Relaxed surfaces of Fe4Ni5 (I4/mmm)

Miller indices refer to the conventional cell with roughly a = 7.7 Å, c = 3.5 Å. A slab's termination, or an adsorbate's site, needn't be the most stable one. Unless it was free, the lattice is the bulk crystal's, which may come from another functional.

A (301) slab with O added as an adsorbate (Fe20Ni25O, net moment 74 μB), relaxed in RPBE with the first 27 atoms held:
46
Lattice="7.5936 0 0 3.6531 6.6571 0 0 0 22.5269" pbc="T T F"
Fe 8.615 5.099 5.787
Fe 1.221 0.723 5.91
Ni 3.71 0.688 5.917
Fe 6.202 0.697 5.892
Ni 2.388 2.921 5.917
Ni 4.909 2.906 5.893
Ni 7.427 2.906 5.878
Fe 3.595 5.102 5.892
Ni 6.121 5.113 5.878
Ni 2.447 1.449 7.949
Ni 4.974 1.449 7.948
Ni 7.52 1.431 7.937
Fe 8.751 3.624 7.906
Ni 3.663 3.663 7.948
Fe 6.168 3.651 7.866
Ni 4.872 5.904 7.937
Fe 7.387 5.928 7.906
Fe 9.953 5.891 7.975
Ni 0 0 10.013
Ni 2.528 0.004 10.004
Ni 1.22 2.214 10.004
Fe 3.731 2.209 10.007
Fe 6.305 2.177 10.013
Fe 7.515 4.448 10.02
Ni 10.027 4.443 10.023
Fe 4.942 4.48 10.013
Ni 8.719 6.653 10.023
Fe 3.858 0.72 12.092
Ni 6.378 0.745 12.1
Fe 1.282 0.759 12.071
Fe 2.487 3.036 12.092
Fe 5.084 3.009 12.13
Ni 7.585 2.978 12.086
Ni 3.722 5.233 12.1
Ni 6.26 5.217 12.086
Ni 8.803 5.211 12.081
Ni 5.087 1.56 14.095
Ni 3.815 3.709 14.095
Ni 6.333 3.748 14.106
Ni 8.851 3.736 14.084
Ni 7.533 5.962 14.084
Fe 2.64 1.562 14.183
Fe 7.63 1.609 14.239
Fe 5.081 5.915 14.239
Fe 9.973 5.903 14.215
O 0.064 0.037 15.312

A (301) slab with O added as an adsorbate (Fe20Ni25O, net moment 74.1 μB), relaxed in RPBE with the first 27 atoms held:
46
Lattice="7.5936 0 0 3.6531 6.6571 0 0 0 22.5269" pbc="T T F"
Fe 8.615 5.099 5.787
Fe 1.221 0.723 5.91
Ni 3.71 0.688 5.917
Fe 6.202 0.697 5.892
Ni 2.388 2.921 5.917
Ni 4.909 2.906 5.893
Ni 7.427 2.906 5.878
Fe 3.595 5.102 5.892
Ni 6.121 5.113 5.878
Ni 2.447 1.449 7.949
Ni 4.974 1.449 7.948
Ni 7.52 1.431 7.937
Fe 8.751 3.624 7.906
Ni 3.663 3.663 7.948
Fe 6.168 3.651 7.866
Ni 4.872 5.904 7.937
Fe 7.387 5.928 7.906
Fe 9.953 5.891 7.975
Ni 0 0 10.013
Ni 2.528 0.004 10.004
Ni 1.22 2.214 10.004
Fe 3.731 2.209 10.007
Fe 6.305 2.177 10.013
Fe 7.515 4.448 10.02
Ni 10.027 4.443 10.023
Fe 4.942 4.48 10.013
Ni 8.719 6.653 10.023
Fe 3.857 0.738 12.116
Fe 1.288 0.762 12.1
Ni 6.375 0.759 12.087
Fe 2.502 3.026 12.116
Fe 5.09 3.013 12.14
Ni 7.582 2.975 12.081
Ni 3.732 5.223 12.087
Ni 6.256 5.216 12.081
Ni 8.79 5.203 12.052
Ni 5.098 1.553 14.12
Ni 3.814 3.722 14.12
Ni 6.328 3.746 14.104
Ni 8.853 3.753 14.076
Fe 10.006 5.923 14.063
Ni 7.549 5.956 14.076
Fe 7.588 1.561 14.251
Fe 5.018 5.901 14.251
Fe 2.644 1.565 14.367
O 1.272 0.753 15.412
